Relaxed structures: Pnma LaYO3(100) on I-42d AgAlS2(101)

2 cells of LaYO3(100) on 3 of AgAlS2(101), with [01-1] along [1-3-1]; the film is strained by +0.9% and +0.2% in the plane and −0.4% along its normal. The learned potential PET-MAD placed the film on the substrate, for up to three pairs of terminations. DFT then relaxed up to 6 Å on each side of the interface, with the rest of the substrate held and the rest of the film rigid, and the same atoms of each slab alone.

The interface (24 Ag, 24 Al, 24 La, 72 O, 48 S and 24 Y atoms), relaxed in r2SCAN+rVV10:
216
Lattice="8.5612 5.8781 0 -8.5612 5.8781 0 0 0 50.4" pbc="T T F"
S -3.704 2.576 6.749
S 2.004 2.576 6.749
S -0.85 8.454 6.749
Ag 0.199 1.154 7.226
Ag -2.655 7.032 7.226
Ag 3.053 7.032 7.226
Ag -5.409 3.887 8.007
Ag 0.299 3.887 8.007
Ag -2.555 9.765 8.007
S -4.406 6.165 8.554
S 1.302 6.165 8.554
S 7.01 6.165 8.554
Al -2.93 2.108 8.767
Al 2.778 2.108 8.767
Al -0.076 7.986 8.767
S -1.7 3.885 9.493
S 4.008 3.885 9.493
S 1.154 9.763 9.493
Al -2.849 5.718 10.145
Al 2.859 5.718 10.145
Al 0.005 11.596 10.145
S 1.434 1.535 10.531
S -1.419 7.413 10.531
S 4.288 7.413 10.531
Ag -0.021 3.453 11.368
Ag -2.875 9.331 11.368
Ag 2.833 9.331 11.368
S -4.029 5.259 12.003
S 1.679 5.259 12.003
S 7.386 5.259 12.003
Ag -5.707 7.075 12.627
Ag 0 7.075 12.627
Ag 5.707 7.075 12.627
S -1.427 3.135 13.47
S 4.281 3.135 13.47
S 1.427 9.013 13.47
Al -2.854 4.829 13.874
Al 2.854 4.829 13.874
Al 0 10.707 13.874
S -7.386 6.645 14.498
S -1.679 6.645 14.498
S 4.029 6.645 14.498
Al 0 2.583 15.121
Al -2.854 8.461 15.121
Al 2.854 8.461 15.121
S -4.281 4.276 15.525
S 1.427 4.276 15.525
S -1.427 10.154 15.525
Ag -5.707 6.214 16.369
Ag 0 6.214 16.369
Ag 5.708 6.214 16.369
S -1.175 2.152 16.993
S -4.029 8.03 16.993
S 1.679 8.03 16.993
Ag -2.854 3.968 17.616
Ag 2.854 3.968 17.616
Ag 0 9.846 17.616
S -7.134 5.906 18.46
S -1.427 5.906 18.46
S 4.281 5.906 18.46
Al 0 1.722 18.864
Al -2.854 7.6 18.864
Al 2.854 7.6 18.864
S -4.532 3.538 19.488
S 1.175 3.538 19.488
S -1.679 9.416 19.488
Al -5.707 5.353 20.111
Al 0 5.353 20.111
Al 5.707 5.353 20.111
S -1.436 1.168 20.517
S -4.265 7.03 20.533
S 1.393 7.087 20.518
Ag 2.904 3.129 21.321
Ag -2.846 3.109 21.361
Ag -0.157 8.955 21.518
S -1.245 5.002 21.942
S -6.885 4.885 21.965
S 4.587 4.865 22.005
Ag 2.866 6.654 22.526
Ag -0.192 0.617 22.668
Ag -2.974 6.75 22.719
S 1.24 2.694 23.19
S 4.256 8.628 23.434
Al -0.014 4.488 23.738
S -1.459 8.578 23.696
Al -5.602 4.571 23.775
Al 5.614 4.409 23.972
S 1.321 6.131 24.49
S 6.839 6.177 24.646
S -4.563 6.339 24.659
Al -2.811 2.239 25.032
Al 2.459 2.155 24.961
Al 0.246 8.01 25.082
S -1.478 4.033 25.384
S 3.883 4.046 25.406
S 1.506 9.895 25.393
O 1.546 1.871 26.419
O 5.221 7.895 26.688
O 0.136 7.664 26.775
O -3.087 7.859 27.216
Y -7.619 5.84 27.583
Y 5.228 5.805 27.603
O 7.355 5.204 27.702
Y -3.183 5.802 27.659
Y 0.84 5.774 27.733
La 3.064 8.697 27.708
La 3.292 2.617 27.985
O -5.398 6.13 28.114
O 3.03 6.449 28.055
La -1.331 2.798 28.201
La -1.308 8.826 28.156
O -1.177 5.079 28.263
O -3.788 3.886 28.879
O 1.433 9.911 28.904
O 1.57 4.044 28.967
O 4.747 4.173 29.048
O 0.364 1.168 29.371
O 5.793 6.956 29.478
O 0.498 6.891 29.596
O -2.986 6.765 29.744
La -5.4 5.631 30.44
La 3.066 5.64 30.416
O -1.21 3.417 30.519
O -1.194 9.452 30.531
Y -3.362 2.791 30.817
Y 0.947 2.833 30.783
Y 0.933 8.702 30.797
La -1.194 5.778 30.879
La 7.384 5.875 30.938
O -5.476 7.981 30.92
Y -3.295 8.699 30.856
O 3.079 7.973 31.028
O 1.553 4.616 31.943
O 1.553 10.494 31.943
O -3.961 4.587 31.962
O 4.6 4.587 31.962
O 0.326 1.65 32.592
O 0.326 7.528 32.592
O -2.723 7.551 32.607
O 5.839 7.551 32.607
O -1.192 4.985 33.432
O -1.192 10.863 33.432
La 3.101 2.916 33.491
La 3.101 8.794 33.491
Y -7.606 5.747 33.79
Y -3.328 5.745 33.791
Y 0.955 5.747 33.79
Y 5.234 5.745 33.791
La -1.19 2.697 34.086
O -5.465 6.51 34.147
O 3.096 6.51 34.147
La -1.19 8.575 34.086
O -3.926 3.937 34.973
O 4.635 3.937 34.973
O 1.583 3.959 34.983
O 1.583 9.837 34.983
O 0.346 1.005 35.629
O -2.7 6.897 35.624
O 0.346 6.883 35.629
O 5.861 6.897 35.624
O -1.182 3.569 36.461
La -5.47 5.638 36.521
La 3.091 5.638 36.521
O -1.182 9.447 36.461
Y -3.325 2.805 36.817
Y 0.955 2.806 36.814
Y -3.325 8.683 36.817
Y 0.955 8.684 36.814
La -1.178 5.852 37.114
La 7.383 5.852 37.114
O -5.47 7.92 37.175
O 3.091 7.92 37.175
O -3.961 4.587 38.016
O 1.553 4.616 37.996
O 4.6 4.587 38.016
O 1.553 10.494 37.996
O 0.326 1.65 38.645
O 0.326 7.528 38.645
O -2.723 7.551 38.661
O 5.839 7.551 38.661
La 3.098 2.906 39.513
La 3.098 8.785 39.513
O -1.193 5.027 39.588
O -1.193 10.905 39.588
Y -7.599 5.777 39.868
Y -3.342 5.778 39.866
Y 0.963 5.777 39.868
Y 5.219 5.778 39.866
La -1.189 2.666 40.183
La -1.188 8.544 40.183
O -5.47 6.513 40.269
O 3.091 6.513 40.269
O 1.505 3.882 40.938
O 1.505 9.761 40.938
O -3.892 3.895 40.954
O 4.669 3.895 40.954
O 0.301 1.147 41.644
O -2.684 7.026 41.647
O 0.302 7.025 41.644
O 5.878 7.026 41.647
O -1.188 3.441 42.609
O -1.188 9.319 42.609
La -5.465 5.809 42.722
La 3.096 5.809 42.722
Y -3.427 2.981 42.814
Y 1.051 2.979 42.808
Y -3.427 8.859 42.814
Y 1.051 8.857 42.808
La -1.189 5.694 42.996
La 7.372 5.694 42.996
O 3.094 2.166 43.187
O 3.094 8.044 43.187
O 1.09 5.005 43.647
O 1.09 10.883 43.647
O -3.467 5.003 43.66
O 5.094 5.003 43.66

The strained slab of Pnma LaYO3(100) alone (24 La, 72 O and 24 Y atoms), relaxed in r2SCAN+rVV10:
120
Lattice="8.5612 5.8781 0 -8.5612 5.8781 0 0 0 30.24" pbc="T T F"
O 0.799 2.048 6.772
O -3.176 7.925 6.788
O 0.8 7.924 6.768
O 5.385 7.924 6.785
O -1.193 5.101 7.224
O 7.369 5.101 7.224
La 3.087 2.742 7.436
La 3.087 8.619 7.433
Y -7.716 5.905 7.601
Y -3.229 5.904 7.611
Y 0.845 5.905 7.601
Y 5.333 5.903 7.611
La -1.187 2.859 7.72
La -1.183 8.737 7.721
O -5.473 6.352 7.769
O 3.088 6.352 7.77
O -3.968 4.078 8.778
O 1.571 4.079 8.773
O 4.592 4.08 8.78
O 1.57 9.955 8.771
O 0.404 0.951 9.466
O -2.804 6.812 9.488
O 0.399 6.832 9.462
O 5.761 6.814 9.485
O -1.196 3.564 10.168
La -5.474 5.607 10.24
La 3.087 5.606 10.24
O -1.196 9.442 10.168
Y -3.323 2.83 10.559
Y 0.933 2.833 10.56
Y -3.323 8.708 10.559
Y 0.934 8.711 10.56
O -5.479 7.96 10.805
O 3.082 7.96 10.805
La -1.185 5.837 10.909
La 7.377 5.837 10.909
O -3.966 4.581 11.78
O 1.547 4.609 11.76
O 4.595 4.581 11.78
O 1.547 10.487 11.76
O 0.321 1.643 12.409
O -2.728 7.544 12.425
O 0.321 7.521 12.409
O 5.833 7.544 12.425
O -1.197 4.978 13.249
O -1.197 10.856 13.249
La 3.095 2.909 13.309
La 3.095 8.787 13.309
Y -7.612 5.74 13.607
Y -3.333 5.738 13.608
Y 0.95 5.74 13.607
Y 5.228 5.738 13.608
La -1.196 2.691 13.904
La -1.196 8.569 13.904
O -5.47 6.503 13.964
O 3.091 6.503 13.964
O -3.932 3.93 14.791
O 4.63 3.93 14.791
O 1.578 3.952 14.801
O 1.578 9.83 14.801
O 0.34 0.998 15.446
O -2.706 6.891 15.441
O 0.34 6.876 15.446
O 5.855 6.891 15.441
O -1.188 3.562 16.278
La -5.475 5.631 16.338
La 3.086 5.631 16.338
O -1.187 9.44 16.278
Y -3.331 2.799 16.634
Y 0.949 2.799 16.632
Y -3.331 8.677 16.634
Y 0.949 8.677 16.632
La -1.184 5.845 16.932
La 7.378 5.845 16.932
O -5.476 7.913 16.993
O 3.085 7.914 16.993
O -3.966 4.581 17.833
O 1.547 4.609 17.813
O 4.595 4.581 17.833
O 1.547 10.487 17.813
O 0.321 1.643 18.463
O -2.728 7.544 18.478
O 0.321 7.521 18.463
O 5.833 7.544 18.478
La 3.092 2.9 19.331
La 3.092 8.778 19.331
O -1.198 5.02 19.406
O -1.199 10.899 19.406
Y -7.604 5.77 19.686
Y -3.348 5.771 19.684
Y 0.957 5.77 19.686
Y 5.213 5.771 19.684
La -1.194 2.659 20
La -1.194 8.537 20
O -5.476 6.506 20.087
O 3.086 6.506 20.087
O -3.898 3.888 20.771
O 1.5 3.876 20.756
O 4.663 3.888 20.771
O 1.5 9.754 20.756
O 0.296 1.141 21.462
O -2.689 7.019 21.465
O 0.296 7.019 21.462
O 5.872 7.019 21.465
O -1.193 3.434 22.427
O -1.193 9.312 22.427
La -5.471 5.803 22.539
La 3.09 5.803 22.539
Y -3.433 2.974 22.632
Y 1.046 2.973 22.626
Y -3.433 8.852 22.632
Y 1.046 8.851 22.626
La -1.194 5.687 22.814
La 7.367 5.687 22.814
O 3.088 2.159 23.005
O 3.088 8.037 23.005
O -3.473 4.996 23.477
O 1.084 4.998 23.465
O 5.088 4.996 23.477
O 1.084 10.876 23.465

The interface (24 Ag, 24 Al, 24 La, 72 O, 48 S and 24 Y atoms), relaxed in r2SCAN+rVV10:
216
Lattice="8.5612 5.8781 0 -8.5612 5.8781 0 0 0 50.4" pbc="T T F"
S -4.347 6.231 6.735
S 1.361 6.231 6.735
S 7.068 6.231 6.735
S -1.622 3.973 7.536
S 4.085 3.973 7.536
S 1.232 9.851 7.536
Al -2.491 1.971 7.75
Al -5.345 7.849 7.75
Al 0.363 7.849 7.75
Al -2.877 5.673 8.285
Al 2.831 5.673 8.285
Al -0.023 11.551 8.285
S 1.316 1.601 8.806
S -1.538 7.479 8.806
S 4.169 7.479 8.806
Ag -0.135 3.585 9.546
Ag -2.989 9.463 9.546
Ag 2.718 9.463 9.546
S -4.016 5.254 10.214
S 1.691 5.254 10.214
S 7.399 5.254 10.214
Ag -5.702 7.072 10.794
Ag 0.005 7.072 10.794
Ag 5.713 7.072 10.794
S -1.427 3.135 11.684
S 4.281 3.135 11.684
S 1.427 9.013 11.684
Al -2.854 4.829 12.087
Al 2.854 4.829 12.087
Al 0 10.707 12.087
S -7.386 6.645 12.711
S -1.679 6.645 12.711
S 4.029 6.645 12.711
Al 0 2.583 13.335
Al -2.854 8.461 13.335
Al 2.854 8.461 13.335
S -4.281 4.276 13.739
S 1.427 4.276 13.739
S -1.427 10.154 13.739
Ag -5.707 6.214 14.582
Ag 0 6.214 14.582
Ag 5.708 6.214 14.582
S -1.175 2.152 15.206
S -4.029 8.03 15.206
S 1.679 8.03 15.206
Ag -2.854 3.968 15.83
Ag 2.854 3.968 15.83
Ag 0 9.846 15.83
S -7.134 5.906 16.673
S -1.427 5.906 16.673
S 4.281 5.906 16.673
Al 0 1.722 17.077
Al -2.854 7.6 17.077
Al 2.854 7.6 17.077
S -4.532 3.538 17.701
S 1.175 3.538 17.701
S -1.679 9.416 17.701
Al -5.707 5.353 18.325
Al 0 5.353 18.325
Al 5.707 5.353 18.325
S -1.427 1.169 18.728
S -4.281 7.047 18.728
S 1.427 7.047 18.728
Ag -2.854 3.107 19.572
Ag 2.854 3.107 19.572
Ag 0 8.985 19.572
S -6.883 4.923 20.196
S -1.175 4.923 20.196
S 4.532 4.923 20.196
Ag -0.093 0.781 20.889
Ag -3.002 6.621 20.903
Ag 2.752 6.662 20.892
S 1.431 2.705 21.624
S -1.466 8.56 21.62
S 4.277 8.605 21.611
Al -5.703 4.412 22.05
Al 0.013 4.424 22.033
Al 5.612 4.319 22.05
S 6.728 6.194 22.727
S 1.165 6.218 22.847
S -4.543 6.191 22.896
Al -2.898 2.267 23.335
Al 2.765 2.163 23.398
Al -0.121 8.041 23.371
S 4.179 3.894 23.721
S -1.429 3.959 23.677
S 1.398 9.704 23.651
Ag -8.308 6.016 24.001
Ag -2.924 5.893 24.835
Ag 3.056 6.046 24.762
Ag 6.46 4.555 24.908
Ag 0.815 4.296 24.973
S 1.525 1.837 25.219
Ag -5.141 4.119 25.298
S -1.187 7.877 25.302
S 4.699 7.863 25.279
O 2.03 5.239 26.783
O -6.33 5.054 26.948
O -2.685 5.179 26.954
O 6.083 5.222 26.965
La -0.333 5.953 27.647
La 8.392 5.982 27.583
O -4.488 8.354 27.574
Y 1.98 3.178 27.745
Y -2.523 3.128 27.785
Y -2.4 9.043 27.792
Y 1.959 8.99 27.914
O -0.269 3.664 27.999
La 4.071 5.949 28.101
La -4.562 6.107 28.051
O 3.999 8.224 28.142
O -0.213 9.677 28.182
O 1.372 1.333 28.925
O -1.725 1.332 28.975
O -1.798 7.234 28.986
O 1.198 7.176 28.998
O 2.476 4.225 29.583
O -2.828 4.128 29.693
O 5.608 4.178 29.651
O 2.346 9.996 29.758
La -0.278 2.929 30.45
O -4.526 6.746 30.444
O 4.04 6.636 30.504
La -0.24 8.838 30.518
Y -6.655 6.011 30.831
Y -2.399 6.003 30.817
Y 1.874 6.001 30.809
Y 6.199 5.997 30.807
La 4.044 8.961 31.021
La 4.022 3.179 31.093
O -0.251 5.234 31.085
O -0.236 11.155 31.132
O -1.757 1.896 32.002
O 1.291 1.924 31.982
O -1.757 7.774 32.002
O 1.291 7.802 31.982
O -6.044 4.837 32.631
O 2.517 4.837 32.631
O -2.995 4.859 32.647
O 5.566 4.859 32.647
La -0.257 0.225 33.531
La -0.257 6.103 33.531
O -4.526 8.171 33.471
O 4.035 8.171 33.471
Y -2.39 3.054 33.83
Y 1.889 3.056 33.829
Y -2.39 8.932 33.83
Y 1.889 8.934 33.829
La -4.527 5.884 34.125
La 4.034 5.884 34.125
O -0.253 3.819 34.186
O -0.253 9.697 34.186
O -1.791 1.246 35.013
O 1.26 1.268 35.023
O -1.791 7.124 35.013
O 1.26 7.146 35.023
O -6.063 4.191 35.668
O -3.017 4.206 35.663
O 2.498 4.191 35.668
O 5.544 4.206 35.663
O -4.535 6.755 36.5
O 4.026 6.755 36.5
La -0.248 2.947 36.56
La -0.248 8.825 36.56
Y -6.672 5.992 36.853
Y -2.392 5.992 36.856
Y 1.889 5.992 36.853
Y 6.169 5.992 36.856
La -4.539 3.16 37.153
La 4.022 3.16 37.153
O -0.247 5.229 37.214
O -0.247 11.107 37.214
O 1.291 1.924 38.035
O 1.291 7.802 38.035
O -1.757 1.896 38.055
O -1.757 7.774 38.055
O -6.044 4.837 38.684
O 2.517 4.837 38.684
O -2.995 4.859 38.7
O 5.566 4.859 38.7
La -0.254 0.215 39.553
La -0.254 6.093 39.553
O -4.525 8.214 39.627
O 4.037 8.214 39.627
Y -2.375 3.086 39.905
Y 1.881 3.086 39.908
Y -2.375 8.964 39.905
Y 1.881 8.964 39.908
La -4.529 5.852 40.222
La 4.032 5.852 40.222
O -0.247 3.821 40.308
O -0.247 9.699 40.308
O 1.339 1.191 40.978
O -1.825 7.081 40.993
O 1.339 7.069 40.978
O 6.736 7.081 40.993
O -6.019 4.334 41.684
O -3.034 4.334 41.687
O 2.542 4.334 41.684
O 5.527 4.334 41.687
O -4.53 6.628 42.649
O 4.032 6.628 42.649
La -0.252 3.118 42.761
Y -6.769 6.166 42.847
Y 1.792 6.166 42.847
La -0.252 8.996 42.761
Y -2.29 6.168 42.853
Y 6.271 6.168 42.853
La 4.033 3.002 43.036
La 4.033 8.88 43.036
O -0.25 5.352 43.226
O -0.25 11.23 43.226
O -2.25 2.311 43.699
O 1.754 2.313 43.687
O -2.25 8.189 43.699
O 1.754 8.191 43.687
